Relaxed point defects in K3Nb2O6F (I4/mmm)

Each is one defect in a periodic cell, named by the atoms that it adds and removes. Nearby atoms may have rearranged, and its site needn't be the most stable one. Unless it was free, the lattice is the bulk crystal's, which may come from another functional.

O in place of one Nb atom (F9K27Nb17O55, charge -3, atomic moments summing to 1.8 μB), loosely relaxed in r2SCAN:
108
Lattice="11.8675 0 0 0 11.8675 0 5.9338 5.9338 11.1114" pbc="T T T"
K 5.932 1.965 0.024
K 1.965 5.932 0.023
K 5.932 5.933 0.02
K 9.902 5.932 0.023
K 5.932 9.903 0.024
K 1.871 1.871 0.131
K 9.998 1.872 0.131
K 1.872 9.997 0.132
K 9.999 9.998 0.133
O 11.869 5.936 1.907
O 5.935 11.87 1.908
O 5.935 3.999 2.025
O 4.002 5.935 2.026
O 7.867 5.936 2.026
O 5.935 7.872 2.024
O 4.017 2.016 2.072
O 7.851 2.016 2.073
O 11.868 2.152 2.06
O 2.016 4.021 2.073
O 9.854 4.022 2.074
O 2.016 7.849 2.076
O 9.854 7.85 2.075
O 11.869 9.719 2.059
O 4.019 9.854 2.072
O 7.852 9.855 2.073
O 2.15 11.868 2.062
O 9.72 11.87 2.062
Nb 3.961 3.961 2.304
Nb 7.911 3.96 2.304
Nb 11.871 3.961 2.332
Nb 3.961 7.911 2.305
Nb 7.91 7.911 2.304
Nb 11.869 7.91 2.333
Nb 3.96 11.87 2.33
Nb 7.911 11.869 2.332
O 11.867 11.863 3.168
K 9.926 9.926 4.131
K 13.812 9.926 4.127
K 9.927 13.812 4.127
K 13.81 13.81 4.127
O 3.971 3.97 4.157
O 7.901 3.971 4.157
O 11.871 4.021 4.202
K 5.935 5.935 4.232
O 3.973 7.903 4.157
O 7.9 7.902 4.157
O 11.869 7.852 4.203
O 4.02 11.87 4.201
O 7.852 11.869 4.202
K 9.885 5.935 4.26
K 13.855 5.936 4.261
K 5.935 9.887 4.259
K 5.936 13.853 4.26
O 11.869 11.869 4.457
K 3.946 3.946 6.808
K 7.918 3.946 6.81
K 11.867 3.947 6.823
K 3.947 7.918 6.81
K 7.918 7.918 6.81
K 11.866 7.916 6.825
K 3.948 11.866 6.823
K 7.916 11.866 6.824
O 5.933 5.932 6.897
O 9.913 5.931 6.955
O 13.819 5.931 6.956
O 5.931 9.911 6.954
O 9.905 9.903 6.974
O 13.827 9.903 6.974
K 11.867 11.867 7.017
O 5.931 13.82 6.955
O 9.904 13.828 6.974
O 13.828 13.828 6.975
Nb 5.933 5.932 8.767
Nb 9.887 5.932 8.806
Nb 13.846 5.932 8.807
Nb 5.932 9.886 8.805
Nb 9.879 9.879 8.826
Nb 13.852 9.879 8.826
Nb 5.932 13.845 8.806
Nb 9.879 13.852 8.826
Nb 13.852 13.852 8.827
O 7.918 5.933 8.956
O 11.866 5.93 9.036
O 15.815 5.933 8.956
O 5.934 7.918 8.957
O 9.891 7.912 9.037
O 13.839 7.911 9.038
O 7.912 9.89 9.035
O 15.819 9.888 9.036
O 5.931 11.866 9.033
O 7.912 13.839 9.036
O 15.82 13.841 9.037
O 5.933 15.815 8.956
O 9.889 15.819 9.037
O 13.841 15.82 9.039
O 11.866 9.891 9.067
O 9.892 11.865 9.065
O 13.84 11.865 9.067
O 11.866 13.84 9.068
F 5.933 5.933 10.847
F 9.873 5.934 11.028
F 13.863 5.934 11.028
F 5.934 9.875 11.026
F 5.935 13.861 11.026
F 9.873 9.875 11.083
F 13.86 9.874 11.084
F 9.872 13.858 11.084
F 13.862 13.86 11.085

O in place of one Nb atom (F9K27Nb17O55, charge -2, atomic moments summing to 0.9 μB), loosely relaxed in r2SCAN:
108
Lattice="11.8675 0 0 0 11.8675 0 5.9338 5.9338 11.1114" pbc="T T T"
K 5.933 5.943 0.008
K 1.971 5.952 0.014
K 9.895 5.953 0.012
K 1.893 1.865 0.106
K 9.973 1.862 0.106
F 11.868 8.073 0.054
K 1.936 10.025 0.067
K 9.93 10.021 0.059
O 5.934 11.916 1.852
O 1.988 4.021 2.049
O 9.88 4.021 2.047
O 3.886 5.967 2.002
O 7.988 5.97 2.004
O 11.861 6.003 2.035
O 2.202 11.876 1.995
O 9.662 11.856 1.988
O 4.034 2.038 2.077
O 7.84 2.037 2.079
O 11.862 2.056 2.109
O 5.936 4.1 2.056
O 5.935 7.819 2.051
O 1.946 8.05 2.062
O 9.926 8.07 2.063
O 4.078 9.852 2.085
O 7.78 9.853 2.085
Nb 11.87 3.837 2.313
Nb 3.952 3.95 2.299
Nb 7.921 3.952 2.299
Nb 11.869 7.82 2.34
Nb 3.967 7.906 2.291
Nb 7.905 7.911 2.291
Nb 3.985 11.857 2.327
Nb 7.878 11.859 2.325
O 11.923 10.096 2.403
O 11.843 11.367 2.867
O 3.952 3.982 4.145
O 7.923 3.981 4.145
O 3.96 7.872 4.141
O 7.914 7.877 4.14
K 9.993 13.662 4.12
K 13.738 13.66 4.119
O 11.868 3.965 4.177
K 5.937 5.925 4.246
O 11.867 7.839 4.182
O 11.875 11.469 4.244
O 4.038 11.869 4.199
O 7.831 11.868 4.198
K 9.889 5.882 4.272
K 13.849 5.882 4.272
K 5.935 9.865 4.294
K 9.782 9.858 4.263
K 13.965 9.853 4.271
K 5.934 13.872 4.278
K 3.94 3.954 6.802
K 7.923 3.954 6.804
K 11.865 3.952 6.81
K 3.961 7.919 6.828
K 7.903 7.92 6.826
K 11.865 7.938 6.83
K 3.961 11.882 6.833
K 7.902 11.883 6.834
O 5.933 5.951 6.911
O 9.902 5.953 6.94
O 13.828 5.953 6.94
K 11.866 11.844 6.878
O 5.932 9.939 6.991
O 9.869 9.916 6.983
O 13.863 9.916 6.985
O 5.931 13.822 6.975
O 9.9 13.813 6.964
O 13.83 13.813 6.964
Nb 5.931 5.946 8.778
Nb 9.888 5.941 8.791
Nb 13.841 5.941 8.791
Nb 5.932 9.904 8.837
Nb 9.877 9.89 8.832
Nb 13.854 9.89 8.834
Nb 5.932 13.864 8.814
Nb 9.885 13.851 8.811
Nb 13.846 13.851 8.811
O 7.918 5.949 8.961
O 11.866 5.948 8.999
O 15.816 5.949 8.958
O 5.934 7.937 9
O 9.888 7.926 9.031
O 13.846 7.926 9.03
O 11.866 9.911 9.047
O 5.933 15.828 8.967
O 9.888 15.827 9.01
O 13.845 15.827 9.01
O 7.908 9.91 9.077
O 15.825 9.909 9.078
O 5.932 11.892 9.111
O 9.889 11.879 9.075
O 13.844 11.879 9.077
O 11.866 13.85 9.061
O 7.91 13.856 9.062
O 15.823 13.857 9.061
F 5.931 5.909 10.868
F 9.903 5.936 10.996
F 13.832 5.938 10.995
K 11.868 7.919 11.11
F 5.934 9.908 11.106
F 9.892 9.885 11.092
F 13.843 9.885 11.093
F 9.875 13.884 11.096
F 13.862 13.884 11.097
K 11.868 15.848 11.103

O in place of one Nb atom (F9K27Nb17O55, charge -4, atomic moments summing to 0.8 μB), loosely relaxed in r2SCAN:
108
Lattice="11.8675 0 0 0 11.8675 0 5.9338 5.9338 11.1114" pbc="T T T"
K 5.932 1.964 0.033
K 1.975 5.932 0.017
K 5.932 5.932 0.047
K 9.891 5.932 0.019
K 5.932 9.904 0.035
K 1.878 1.871 0.112
K 9.989 1.872 0.112
K 1.878 9.997 0.113
K 9.987 9.995 0.11
O 11.868 5.935 1.843
O 11.869 2.211 1.924
O 11.867 9.658 1.923
O 5.936 11.87 1.891
O 5.936 3.998 2.036
O 4.017 5.936 2.039
O 7.852 5.936 2.04
O 5.935 7.873 2.036
O 2.176 11.869 1.989
O 9.696 11.867 1.988
O 4.024 2.022 2.077
O 7.846 2.021 2.079
O 2.026 4.044 2.075
O 9.845 4.042 2.076
O 2.026 7.828 2.075
O 9.844 7.828 2.075
O 4.024 9.851 2.077
O 7.846 9.85 2.078
Nb 3.959 3.959 2.323
Nb 7.915 3.957 2.324
Nb 11.871 3.973 2.305
Nb 3.957 7.916 2.323
Nb 7.914 7.915 2.324
Nb 11.869 7.896 2.304
Nb 3.957 11.872 2.326
Nb 7.915 11.87 2.327
O 11.871 11.868 3.513
K 10.046 10.007 4.083
K 13.692 10.013 4.079
K 10.049 13.725 4.082
K 13.696 13.731 4.084
O 3.97 3.97 4.174
O 7.904 3.97 4.175
O 11.872 4.013 4.184
K 5.935 5.936 4.223
O 3.97 7.904 4.174
O 7.903 7.904 4.175
O 11.87 7.859 4.183
O 4.003 11.872 4.199
O 7.872 11.868 4.2
K 9.895 5.935 4.256
K 13.846 5.937 4.256
K 5.935 9.898 4.253
K 5.937 13.843 4.254
O 11.873 11.872 4.856
K 3.937 3.938 6.801
K 7.927 3.938 6.803
K 11.866 3.92 6.799
K 3.936 7.925 6.802
K 7.927 7.925 6.803
K 11.866 7.943 6.799
K 3.921 11.865 6.806
K 7.942 11.865 6.807
O 5.934 5.933 6.873
O 9.919 5.93 6.943
O 13.812 5.93 6.944
O 5.93 9.908 6.937
O 5.931 13.822 6.937
O 9.895 9.891 7.001
O 13.836 9.89 7.002
O 9.895 13.841 7.002
O 13.837 13.841 7.003
K 11.865 11.866 7.202
Nb 5.931 5.931 8.743
Nb 9.889 5.931 8.795
Nb 13.841 5.931 8.796
Nb 5.931 9.887 8.79
Nb 9.875 9.873 8.844
Nb 13.855 9.874 8.845
Nb 5.931 13.842 8.79
Nb 9.875 13.857 8.845
Nb 13.855 13.857 8.846
O 7.918 5.932 8.931
O 15.815 5.932 8.93
O 5.933 7.916 8.93
O 5.932 15.816 8.929
O 11.866 5.931 9.01
O 9.886 7.905 9.042
O 13.844 7.905 9.043
O 7.907 9.884 9.035
O 15.824 9.884 9.038
O 5.932 11.866 8.984
O 7.907 13.846 9.036
O 15.824 13.846 9.038
O 9.886 15.825 9.045
O 13.845 15.825 9.045
O 11.865 9.877 9.097
O 9.881 11.865 9.094
O 13.85 11.865 9.094
O 11.866 13.854 9.098
F 5.932 5.933 10.813
F 9.897 5.936 10.998
F 13.84 5.935 10.999
F 5.934 9.916 10.977
F 5.935 13.818 10.977
F 9.867 9.868 11.09
F 13.866 9.868 11.091
F 9.867 13.866 11.091
F 13.865 13.865 11.091

F in place of one O atom (F19K54Nb36O107, charge +1), loosely relaxed in r2SCAN:
216
Lattice="-9.8896 -1.9779 -11.1114 -1.9779 -9.8896 11.1114 -5.9338 9.8896 11.1114" pbc="T T T"
F -9.891 -1.96 -11.078
Nb -9.89 -2.131 -8.843
O -9.889 -1.98 -7.008
K -9.89 -5.936 -4.274
K -9.891 -1.979 -4.288
K -5.936 -1.976 -4.283
K -9.889 1.978 -4.289
O -11.867 -3.963 -4.133
O -7.916 -3.956 -4.138
O -11.867 0 -4.141
O -7.913 0 -4.141
Nb -11.869 -3.954 -2.292
Nb -7.912 -3.953 -2.296
Nb -11.868 0.001 -2.3
Nb -7.913 0.002 -2.299
Nb -3.959 -0.002 -2.298
Nb -11.868 3.955 -2.296
O -7.916 -5.932 -2.053
O -9.891 -3.955 -2.05
O -5.936 -3.956 -2.054
O -11.868 -1.978 -2.053
O -7.914 -1.976 -2.055
O -3.957 -1.98 -2.055
O -9.89 0.002 -2.058
O -5.934 0.001 -2.056
O -11.869 1.978 -2.057
O -7.912 1.979 -2.057
O -13.847 3.956 -2.051
O -9.893 -7.91 -2.048
O -11.87 -5.936 -2.038
F -11.868 -7.931 0.032
F -7.918 -7.907 0.001
K -9.88 -5.919 -0.02
K -5.936 -5.933 -0.007
F -11.869 -3.95 0.012
F -7.912 -3.952 0.001
K -9.885 -1.966 -0.015
K -5.934 -1.978 -0.008
F -11.867 0.01 0
F -7.908 0.004 -0.001
F -3.952 -0.007 0
K -13.844 1.972 -0.016
K -9.885 1.983 -0.014
K -5.934 1.98 -0.011
F -11.87 3.958 0.001
F -7.909 3.956 0
K -13.838 5.923 -0.022
F -11.866 -9.89 1.992
O -9.918 -7.958 2.032
O -7.941 -5.933 2.046
O -5.933 -3.958 2.049
O -9.897 -3.947 2.05
O -7.914 -1.974 2.046
O -3.925 -1.98 2.046
O -11.864 -1.946 2.04
O -1.948 0.043 2.033
O -11.873 1.997 2.042
O -7.906 1.983 2.044
O -3.95 1.971 2.039
O -11.902 5.947 2.04
O -13.875 7.961 2.034
O -11.865 -5.896 2.063
O -13.835 -3.952 2.054
O -13.844 -0.002 2.056
O -9.889 0.013 2.051
O -5.923 -0.005 2.052
O -13.854 3.952 2.052
O -9.893 3.968 2.052
O -5.922 3.959 2.056
O -15.823 5.895 2.065
Nb -7.913 -7.909 2.282
Nb -11.866 -7.759 2.268
Nb -3.956 -3.964 2.284
Nb -11.865 -3.862 2.293
Nb -7.91 -3.949 2.284
Nb -11.865 0.044 2.289
Nb -7.91 0.006 2.283
Nb -3.954 -0.004 2.281
Nb -15.824 3.861 2.294
Nb -11.866 3.975 2.286
Nb -7.91 3.958 2.286
O -11.865 -7.91 4.103
O -7.931 -7.91 4.123
O -3.955 -3.962 4.126
O -11.863 -3.915 4.134
O -7.91 -3.95 4.125
O -11.861 0.024 4.129
O -7.905 0.007 4.124
O -3.935 -0.004 4.123
O -15.825 3.915 4.134
O -11.868 3.966 4.127
O -7.908 3.959 4.126
O -3.934 3.95 4.123
O -11.886 7.916 4.123
K -9.904 -9.888 4.263
K -13.853 -5.911 4.297
K -9.874 -5.902 4.295
K -5.935 -5.937 4.277
K -13.849 -1.965 4.299
K -9.872 -1.951 4.291
K -5.931 -1.977 4.277
K -1.992 -2.01 4.297
K -13.84 1.965 4.298
K -9.879 1.994 4.286
K -5.926 1.977 4.278
K -1.963 1.975 4.264
K -13.835 5.911 4.296
K -9.89 5.941 4.282
K -7.913 -7.912 6.827
K -3.961 -7.914 6.832
K -15.825 -3.956 6.834
K -11.869 -3.95 6.839
K -7.91 -3.954 6.833
K -3.96 -3.956 6.832
K -15.826 0.001 6.836
K -11.867 -0.001 6.836
K -7.912 0.003 6.831
K -3.956 0.002 6.829
K -11.87 3.955 6.835
K -7.912 3.954 6.831
K -3.957 3.955 6.83
K -7.915 7.909 6.83
O -5.934 -9.891 6.972
O -13.847 -5.932 6.974
O -9.892 -5.93 6.973
O -5.933 -5.936 6.972
O -1.981 -5.934 6.977
O -13.851 -1.976 6.977
O -9.889 -1.976 6.977
O -5.935 -1.976 6.972
O -13.849 1.977 6.976
O -9.892 1.977 6.976
O -5.937 1.979 6.974
O -9.892 5.932 6.972
O -5.934 5.937 6.978
Nb -9.891 -5.932 8.815
Nb -5.937 -5.934 8.814
Nb -1.98 -5.934 8.816
Nb -13.847 -1.977 8.818
Nb -9.89 -1.977 8.818
Nb -5.936 -1.977 8.814
Nb -13.846 1.98 8.818
Nb -9.891 1.977 8.818
Nb -5.935 1.978 8.816
Nb -9.892 5.932 8.814
Nb -5.936 5.932 8.819
O -3.956 -9.891 9.062
O -5.935 -7.912 9.057
O -1.98 -7.912 9.066
O -11.869 -5.933 9.057
O -7.912 -5.933 9.057
O -3.956 -5.934 9.062
O -13.849 -3.956 9.059
O -9.892 -3.955 9.058
O -5.934 -3.956 9.055
O -15.828 -1.978 9.064
O -11.87 -1.978 9.059
O -7.912 -1.978 9.059
O -3.957 -1.977 9.06
O -13.85 0.001 9.06
O -9.893 0 9.061
O -5.935 0 9.057
O -11.871 1.979 9.06
O -7.914 1.978 9.06
O -3.957 1.978 9.054
O -9.893 3.955 9.059
O -5.935 3.956 9.062
O -7.914 5.933 9.059
O -5.936 7.913 9.072
K -3.969 -7.915 11.088
F -5.929 -5.934 11.11
K -11.868 -3.956 11.101
K -7.912 -3.959 11.102
K -3.966 -3.946 11.09
F -13.851 -1.976 11.111
F -9.892 -1.98 11.113
F -5.932 -1.984 11.113
K -15.815 0 11.089
K -11.868 0 11.104
K -7.914 -0.005 11.099
K -3.957 0.007 11.094
F -9.895 1.975 11.113
F -5.933 1.969 11.114
K -7.918 3.942 11.099
F -9.889 5.931 11.112
F -5.935 5.928 11.123
K -7.923 7.898 11.091
O -3.924 -5.986 13.145
O -9.888 -3.957 13.155
O -5.896 -3.971 13.154
O -11.877 -1.984 13.167
O -7.906 -1.992 13.165
O -13.847 0.005 13.152
O -9.893 -0.005 13.156
O -5.925 -0.021 13.154
O -11.877 1.983 13.166
O -7.91 1.963 13.164
O -5.934 3.922 13.153
O -9.883 3.951 13.159
O -7.902 5.923 13.162
Nb -5.931 -5.948 13.393
Nb -13.847 -1.966 13.393
Nb -9.89 -1.981 13.397
Nb -5.933 -1.999 13.399
Nb -5.934 1.933 13.401
Nb -9.891 1.971 13.397
O -9.891 -1.982 15.237
O -5.931 -1.989 15.24
O -9.893 1.97 15.238
O -5.936 1.954 15.241
K -7.911 -3.964 15.395
K -11.873 -0.001 15.39
K -7.921 -0.015 15.398
K -7.926 3.928 15.402
O -7.914 -0.002 18.087
Nb -7.914 -0.001 19.926

One F vacancy (F17K54Nb36O108, charge +1), loosely relaxed in r2SCAN:
215
Lattice="-9.8896 -1.9779 -11.1114 -1.9779 -9.8896 11.1114 -5.9338 9.8896 11.1114" pbc="T T T"
Nb -9.889 -1.979 -8.68
O -9.888 -1.979 -6.861
K -9.891 -5.936 -4.278
K -5.931 -1.976 -4.278
K -9.884 1.971 -4.28
K -9.886 -1.979 -4.219
O -11.868 -3.967 -4.124
O -7.91 -3.959 -4.126
O -11.868 0.002 -4.125
O -7.9 0 -4.125
Nb -11.868 -3.961 -2.285
Nb -7.911 -3.956 -2.286
Nb -11.866 -0.002 -2.286
Nb -7.905 0.001 -2.285
Nb -3.942 0 -2.279
Nb -11.864 3.951 -2.291
O -11.866 -5.954 -2.053
O -5.931 -3.956 -2.05
O -5.914 0 -2.053
O -9.891 -7.927 -2.047
O -7.914 -5.937 -2.05
O -9.89 -3.962 -2.045
O -11.868 -1.983 -2.048
O -7.907 -1.978 -2.044
O -3.943 -1.977 -2.048
O -9.885 0.002 -2.049
O -11.872 1.98 -2.049
O -7.906 1.978 -2.048
O -13.849 3.971 -2.048
F -11.865 -7.924 0.001
K -9.884 -5.933 0
K -5.932 -5.935 0
F -11.868 -3.969 0.001
F -7.907 -3.959 0.002
F -3.957 -3.96 0
K -13.844 -1.979 0
K -9.888 -1.982 0.003
K -5.933 -1.982 0.001
K -2.022 -2.023 0
F -11.864 -0.001 0.001
F -7.899 0.001 0.002
F -3.943 -0.002 0.002
K -13.841 1.978 0
K -9.884 1.977 0
K -5.932 1.983 0.001
F -11.864 3.951 0
F -7.911 3.955 0
K -13.801 5.892 0
O -11.864 -9.937 1.995
O -9.89 -7.927 2.049
O -13.843 -3.963 2.048
O -7.905 -1.978 2.05
O -3.94 -1.976 2.05
O -13.843 0.005 2.047
O -1.931 -0.001 2
O -3.941 1.974 2.049
O -13.848 3.97 2.047
O -11.879 5.936 2.046
O -15.821 5.98 1.995
O -13.889 7.912 1.997
O -11.865 -5.954 2.057
O -7.912 -5.937 2.052
O -9.89 -3.962 2.05
O -5.93 -3.955 2.053
O -11.866 -1.983 2.053
O -9.885 0 2.054
O -5.914 -0.001 2.057
O -11.869 1.979 2.052
O -7.905 1.977 2.052
O -9.89 3.957 2.052
O -5.93 3.953 2.053
Nb -11.865 -7.923 2.28
Nb -7.906 -7.91 2.293
Nb -11.867 -3.96 2.29
Nb -7.912 -3.955 2.291
Nb -3.958 -3.96 2.292
Nb -11.865 -0.003 2.291
Nb -7.909 -0.001 2.29
Nb -3.947 -0.001 2.282
Nb -15.823 3.963 2.279
Nb -11.863 3.951 2.29
Nb -7.91 3.954 2.292
O -11.865 -7.952 4.12
O -7.905 -7.912 4.134
O -11.867 -3.964 4.13
O -7.91 -3.956 4.13
O -3.955 -3.961 4.134
O -11.867 -0.002 4.131
O -7.903 -0.002 4.13
O -3.919 -0.001 4.121
O -15.823 3.99 4.119
O -11.864 3.953 4.132
O -7.909 3.957 4.133
O -3.957 3.961 4.134
O -11.9 7.911 4.119
K -9.86 -9.865 4.301
K -13.839 -5.942 4.276
K -9.89 -5.938 4.282
K -5.933 -5.933 4.281
K -13.845 -1.98 4.278
K -9.888 -1.98 4.282
K -5.929 -1.978 4.282
K -2.004 -2.006 4.301
K -13.844 1.983 4.276
K -9.885 1.974 4.283
K -5.928 1.975 4.281
K -2.006 2.006 4.302
K -13.817 5.905 4.3
K -9.895 5.932 4.277
K -7.903 -7.912 6.835
K -3.98 -7.886 6.812
K -15.792 -3.987 6.809
K -11.87 -3.955 6.831
K -7.913 -3.954 6.828
K -3.954 -3.963 6.836
K -15.793 0.026 6.811
K -11.869 -0.001 6.829
K -7.91 0.001 6.829
K -3.952 0 6.833
K -11.865 3.953 6.831
K -7.909 3.957 6.83
K -3.959 3.961 6.836
K -7.937 7.884 6.811
O -5.897 -9.891 6.992
O -1.975 -5.971 6.993
O -13.841 -5.94 6.978
O -9.89 -5.936 6.979
O -5.935 -5.932 6.98
O -13.879 -1.979 6.991
O -9.896 -1.977 6.982
O -5.931 -1.978 6.98
O -13.844 1.981 6.978
O -9.888 1.976 6.981
O -5.931 1.984 6.982
O -9.893 5.932 6.978
O -5.934 5.971 6.992
Nb -9.889 -5.934 8.82
Nb -5.936 -5.93 8.822
Nb -1.976 -5.945 8.833
Nb -13.848 -1.979 8.831
Nb -9.888 -1.979 8.822
Nb -5.933 -1.977 8.82
Nb -13.84 1.981 8.819
Nb -9.886 1.976 8.821
Nb -5.931 1.979 8.822
Nb -9.892 5.93 8.819
Nb -5.934 5.941 8.831
O -3.911 -9.89 9.116
O -1.98 -7.959 9.116
O -5.921 -7.915 9.065
O -11.87 -5.931 9.059
O -7.909 -5.935 9.06
O -3.951 -5.947 9.064
O -13.86 -3.953 9.063
O -9.895 -3.956 9.06
O -5.93 -3.958 9.06
O -15.87 -1.978 9.113
O -11.886 -1.979 9.056
O -7.914 -1.979 9.058
O -3.955 -1.984 9.064
O -13.859 -0.005 9.062
O -9.894 -0.002 9.062
O -5.932 0.003 9.059
O -11.869 1.975 9.059
O -7.909 1.982 9.062
O -3.956 1.983 9.063
O -9.887 3.957 9.06
O -5.933 3.974 9.056
O -7.908 5.946 9.063
O -5.937 7.957 9.116
K -3.998 -7.871 11.112
F -5.935 -5.931 11.112
K -11.866 -3.964 11.111
K -7.914 -3.957 11.111
K -3.957 -3.958 11.111
F -13.856 -1.977 11.109
F -9.9 -1.98 11.11
F -5.935 -1.979 11.111
K -15.776 0.043 11.112
K -11.865 0.003 11.111
K -7.911 0.002 11.108
F -13.841 1.979 11.112
F -9.891 1.979 11.11
F -5.931 1.989 11.111
K -7.915 3.953 11.111
F -5.933 5.945 11.111
O -3.95 -5.949 13.161
O -9.893 -3.957 13.16
O -5.928 -3.96 13.161
O -11.885 -1.98 13.164
O -7.914 -1.981 13.161
O -13.855 -0.004 13.16
O -9.893 -0.002 13.156
O -5.93 0.003 13.16
O -11.868 1.976 13.163
O -7.908 1.982 13.157
O -9.885 3.957 13.162
O -5.931 3.975 13.165
O -7.907 5.947 13.159
Nb -5.935 -5.931 13.404
Nb -13.853 -1.979 13.391
Nb -9.892 -1.981 13.396
Nb -5.931 -1.979 13.398
Nb -9.887 1.977 13.398
Nb -5.929 1.98 13.396
O -9.899 -1.98 15.236
O -5.93 -1.981 15.237
O -9.888 1.979 15.238
O -5.929 1.987 15.236
K -7.912 0 15.331
K -7.914 -3.951 15.392
K -11.867 -0.004 15.39
K -7.908 3.956 15.39
O -7.908 -0.002 17.973
Nb -7.907 -0.002 19.792
